Relaxed surfaces of LiGaS2 (I-42d)

Miller indices refer to the conventional cell with roughly a = 5.6 Å, c = 10.3 Å. A slab's termination, or an adsorbate's site, needn't be the most stable one. Unless it was free, the lattice is the bulk crystal's, which may come from another functional.

A (110) slab (6 Ga, 6 Li and 12 S atoms), relaxed in r2SCAN:
24
Lattice="6.476 0 0 -1.6705 6.2568 0 0 0 24.094" pbc="T T F"
S -0.693 5.441 6.838
S 3.482 2.45 7.182
Li 1.489 6.249 7.277
Ga 5.439 3.474 7.558
Li -1.6 6.211 8.942
S 0.252 2.347 9.009
Ga 2.416 3.085 9.087
S 2.595 5.355 9.218
S 3.391 2.225 10.973
Li -0.811 3.076 11.093
S -0.578 5.505 11.105
Ga 1.597 6.203 11.092
Li 2.427 3.076 13.001
S 2.66 5.505 12.989
Ga -1.641 6.203 13.002
S 0.153 2.225 13.121
S -0.643 5.355 14.876
Ga -0.822 3.085 15.007
S 3.49 2.347 15.085
Li 1.638 6.211 15.152
Ga 2.201 3.474 16.536
Li 4.727 6.249 16.817
S 0.244 2.45 16.912
S 2.545 5.441 17.256

A (101) slab (6 Ga, 6 Li and 12 S atoms), relaxed in r2SCAN with the first 8 atoms held:
24
Lattice="5.5785 0 0 -2.7893 5.8445 0 0 0 28.0468" pbc="T T F"
S 1.395 0.405 11.932
Ga 0 4.513 12.438
S -1.273 2.719 13.051
Ga 0 0.926 13.663
S 1.395 5.034 14.169
Li 2.789 3.182 14.889
S 1.273 1.388 15.502
Li 0 5.439 16.115
S 1.398 3.097 7.028
Ga 2.454 1.479 8.036
S -1.327 5.356 8.007
Ga 0.002 3.655 8.7
S 4.233 1.841 9.31
Li 2.797 5.755 9.941
S 1.249 4.032 10.597
Li 2.797 2.27 11.257
S -1.407 3.608 16.834
Ga -0.027 1.87 17.317
S 4.313 0.065 17.974
Ga 2.864 4.146 18.652
S 1.414 2.372 19.029
Li 2.489 0.309 19.523
Li -0.087 3.051 20.649
S -1.728 4.604 20.578

A (102) slab (12 Ga, 12 Li and 24 S atoms), relaxed in r2SCAN:
48
Lattice="5.5785 0 0 0 15.1655 0 0 0 23.6714" pbc="T T F"
S 4.233 1.981 6.765
S 3.963 13.179 6.93
S 4.387 5.63 6.969
S 4.148 9.274 7.217
Li 5.349 15.054 7.198
Li 5.404 11.4 7.301
Ga 5.284 3.636 7.551
Ga 5.302 7.482 7.744
Li 2.898 1.646 8.757
Ga 2.918 13.112 8.836
Li 2.841 5.492 8.918
S 1.37 3.626 9.043
S 1.52 11.235 9.024
S 1.443 14.895 9.007
S 1.484 7.466 9.062
Ga 2.793 9.406 9.071
S 4.378 1.583 10.785
S 4.192 13.066 10.782
Ga 0.062 14.811 10.801
Ga 0.084 3.441 10.946
S 4.267 5.274 10.922
S 4.09 9.156 10.929
Li 0.021 11.095 10.939
Li 0.058 7.293 11.076
Li 2.847 1.404 12.595
S 1.477 3.423 12.75
Ga 2.873 5.256 12.725
Li 2.81 12.768 12.732
S 1.301 14.706 12.742
S 1.589 7.113 12.887
Ga 2.851 9.052 12.871
S 1.403 10.796 12.889
S 4.273 1.231 14.61
S 4.159 5.071 14.628
S 4.309 12.627 14.647
Ga 0.003 14.457 14.601
S 4.232 8.967 14.665
Li 0.052 3.205 14.754
Ga 0.129 10.75 14.835
Li 0.109 7.051 14.914
Ga 2.513 1.215 15.927
Ga 2.495 5.061 16.12
Li 2.614 12.463 16.37
Li 2.56 8.809 16.474
S 1.359 14.588 16.455
S 1.598 3.067 16.703
S 1.174 10.684 16.742
S 1.443 6.716 16.907

A (211) slab (10 Ga, 10 Li and 20 S atoms), relaxed in r2SCAN with the first 16 atoms held:
40
Lattice="6.476 0 0 -0.7322 10.1805 0 0 0 26.9847" pbc="T T F"
Li 4.909 5.004 11.273
S 2.636 5.754 11.682
Li 4.073 1.356 11.879
S 1.801 2.173 12.129
Ga 2.506 7.888 12.485
S 0.339 8.579 12.682
Ga 1.671 4.24 13.091
S 5.979 4.864 13.447
Li 0.835 0.591 13.697
S 5.039 1.342 14.106
Li 5.744 7.124 14.303
S 3.472 7.941 14.553
Ga 4.909 3.475 14.909
S 2.741 4.167 15.106
Ga 3.341 10.008 15.515
S 1.906 0.452 15.871
S 4.138 0.74 7.1
Li 6.426 0.548 7.34
Ga 3.774 2.304 8.52
S 1.798 3.339 8.506
Li 2.577 9.447 8.857
S 0.268 10.078 9.314
S 5.772 6.526 9.546
Li 1.384 5.517 9.659
Ga 0.802 2.019 10.098
S 5.114 2.803 10.237
Ga 5.748 8.404 10.65
S 3.608 9.24 11.012
Li 2.605 6.379 16.204
S 0.257 7.029 16.545
Li 1.724 2.687 16.848
Ga -0.168 9.144 16.834
S 5.916 3.55 16.937
S 4.369 9.892 17.553
Ga 5.66 5.541 18.079
S 3.572 6.303 18.418
Li 4.858 2.053 18.477
S 2.643 2.537 19.035
Ga 2.273 4.641 19.183
S 0.358 5.44 19.959
